Relaxed crystal structures

Cs3MoO4 (P21/m), relaxed in r2SCAN+U:
{"group": "P2_1/m", "cell": {"a": 6.517, "b": 9.245, "c": 6.597, "beta": 95.92}, "sites": [["Cs", "2e", 0.2027, 0.25, 0.188], ["Cs", "4f", 0.2858, 0.5051, 0.7206], ["Mo", "2e", 0.7166, 0.25, 0.7557], ["O", "2e", 0.5457, 0.25, 0.5151], ["O", "2e", 0.5892, 0.25, 0.9927], ["O", "4f", 0.1586, 0.5723, 0.2488]]}

Cu2MoO4 (C2/c), relaxed in r2SCAN:
{"group": "C2/c", "cell": {"a": 5.815, "b": 15.669, "c": 5.095, "beta": 85.32}, "sites": [["Cu", "4b", 0, 0.5, 0], ["Cu", "4d", 0.25, 0.25, 0.5], ["Mo", "4e", 0, 0.0718, 0.25], ["O", "8f", 0.1978, 0.0291, -0.0253], ["O", "8f", 0.1767, 0.146, 0.4016]]}

UMoO6 (P4/nmm), relaxed in r2SCAN:
{"group": "P4/nmm", "origin": 2, "cell": {"a": 7.531, "c": 6.933}, "sites": [["U", "2c", 0.25, 0.25, 0.1608], ["Mo", "2a", 0.75, 0.25, 0], ["O", "2c", 0.25, 0.25, 0.4146], ["O", "2c", 0.25, 0.25, 0.9054], ["O", "8i", 0.25, 0.5586, 0.147]]}

Pb2MoO4 (P21/c), relaxed in r2SCAN+U:
{"group": "P2_1/c", "cell": {"a": 6.321, "b": 8.817, "c": 8.667, "beta": 90.51}, "sites": [["Pb", "4e", 0.0025, 0.1486, 0.157], ["Pb", "4e", 0.4969, 0.1621, 0.8551], ["Mo", "4e", 0.2478, 0.5028, 0.0033], ["O", "4e", 0.0114, 0.5949, 0.8756], ["O", "4e", 0.2458, 0.1671, 0.3373], ["O", "4e", 0.2521, 0.66, 0.1654], ["O", "4e", 0.4911, 0.1178, 0.5948]]}

Pb2MoO4 (P-421c), relaxed in r2SCAN+U:
{"group": "P-42_1c", "cell": {"a": 13.263, "c": 5.469}, "sites": [["Pb", "8e", 0.1291, 0.9229, 0.7484], ["Pb", "8e", 0.1748, 0.4968, 0.1967], ["Mo", "8e", 0.3064, 0.2736, 0.2476], ["O", "8e", 0.2464, 0.3326, 0.921], ["O", "8e", 0.3634, 0.2261, 0.5947], ["O", "8e", 0.3053, 0.4147, 0.3669], ["O", "8e", 0.4431, 0.2728, 0.1033]]}

Pb2MoO4 (P-4), relaxed in r2SCAN:
{"group": "P-4", "cell": {"a": 13.4, "c": 5.119}, "sites": [["Pb", "4h", 0.13, 0.9322, 0.7648], ["Pb", "4h", 0.569, 0.3731, 0.2363], ["Pb", "4h", 0.171, 0.4832, 0.179], ["Pb", "4h", -0.0024, 0.3273, 0.7069], ["Mo", "4h", 0.305, 0.2619, 0.2891], ["Mo", "4h", 0.2283, 0.2063, 0.6964], ["O", "4h", 0.254, 0.3259, 0.9108], ["O", "4h", 0.1549, 0.2632, 0.3994], ["O", "4h", 0.3765, 0.2095, 0.5834], ["O", "4h", 0.2696, 0.1454, 0.0832], ["O", "4h", 0.3049, 0.4072, 0.3602], ["O", "4h", 0.0838, 0.1968, 0.8384], ["O", "4h", 0.446, 0.2687, 0.1191], ["O", "4h", 0.2277, 0.0654, 0.6029]]}

Pb2MoO4 (P21/c), relaxed in r2SCAN+U:
{"group": "P2_1/c", "cell": {"a": 3.313, "b": 6.843, "c": 9.677, "beta": 91.27}, "sites": [["Pb", "4e", 0.4936, 0.0312, 0.6853], ["Mo", "2a", 0, 0, 0], ["O", "4e", 0.0059, 0.1557, 0.821], ["O", "4e", 0.4844, 0.1466, 0.082]]}

Pb2MoO4 (Pc), relaxed in r2SCAN+U:
{"group": "Pc", "cell": {"a": 8.643, "b": 5.223, "c": 5.375, "beta": 105.38}, "sites": [["Pb", "2a", 0, 0.2391, 0], ["Pb", "2a", 0.3962, 0.25, 0.651], ["Mo", "2a", 0.7085, 0.2517, 0.4035], ["O", "2a", 0.4672, 0.1398, 0.2878], ["O", "2a", 0.6404, 0.4245, 0.6887], ["O", "2a", 0.78, 0.0728, 0.1262], ["O", "2a", 0.9393, 0.3655, 0.5781]]}

Bi7Mo7O30 (R3), relaxed in r2SCAN+U:
{"group": "R3", "cell": {"a": 17.2, "c": 6.979}, "sites": [["Bi", "3a", 0, 0, 0.06], ["Bi", "9b", 0.7987, 0.9931, 0.3284], ["Bi", "9b", 0.2026, 0.0119, 0.6912], ["Mo", "3a", 0, 0, 0.5256], ["Mo", "9b", 0.2007, 0.0099, 0.1815], ["Mo", "9b", 0.8025, 0.9896, 0.8372], ["O", "9b", 0.2203, 0.0886, 0.3874], ["O", "9b", 0.7807, 0.9089, 0.6381], ["O", "9b", 0.2983, 0.0598, 0.0431], ["O", "9b", 0.7066, 0.9395, 0.9857], ["O", "9b", 0.1746, 0.1224, 0.0556], ["O", "9b", 0.8262, 0.8764, 0.9747], ["O", "9b", 0.2065, 0.9273, 0.3115], ["O", "9b", 0.7895, 0.0689, 0.7113], ["O", "9b", 0.0477, 0.1052, 0.3107], ["O", "9b", 0.952, 0.8891, 0.7148]]}

La7Mo7O30 (R3), relaxed in r2SCAN+U:
{"group": "R3", "cell": {"a": 17.083, "c": 6.902}, "sites": [["La", "3a", 0, 0, 0.06], ["La", "9b", 0.7813, 0.9776, 0.4033], ["La", "9b", 0.2291, 1.0148, 0.7072], ["Mo", "3a", 0, 0, 0.5518], ["Mo", "9b", 0.1953, 0.0121, 0.2106], ["Mo", "9b", 0.7927, 0.9812, 0.8978], ["O", "9b", 0.2356, 0.0955, 0.4016], ["O", "9b", 0.7532, 0.8981, 0.7015], ["O", "9b", 0.2889, 0.0354, 0.0376], ["O", "9b", 0.7019, 0.9497, 0.0598], ["O", "9b", 0.1722, 0.1168, 0.0699], ["O", "9b", 0.8342, 0.8902, -0.0036], ["O", "9b", 0.1994, 0.9231, 0.3621], ["O", "9b", 0.7901, 0.0645, 0.745], ["O", "9b", 0.0393, 0.1024, 0.3592], ["O", "9b", 0.9645, 0.896, 0.6925]]}
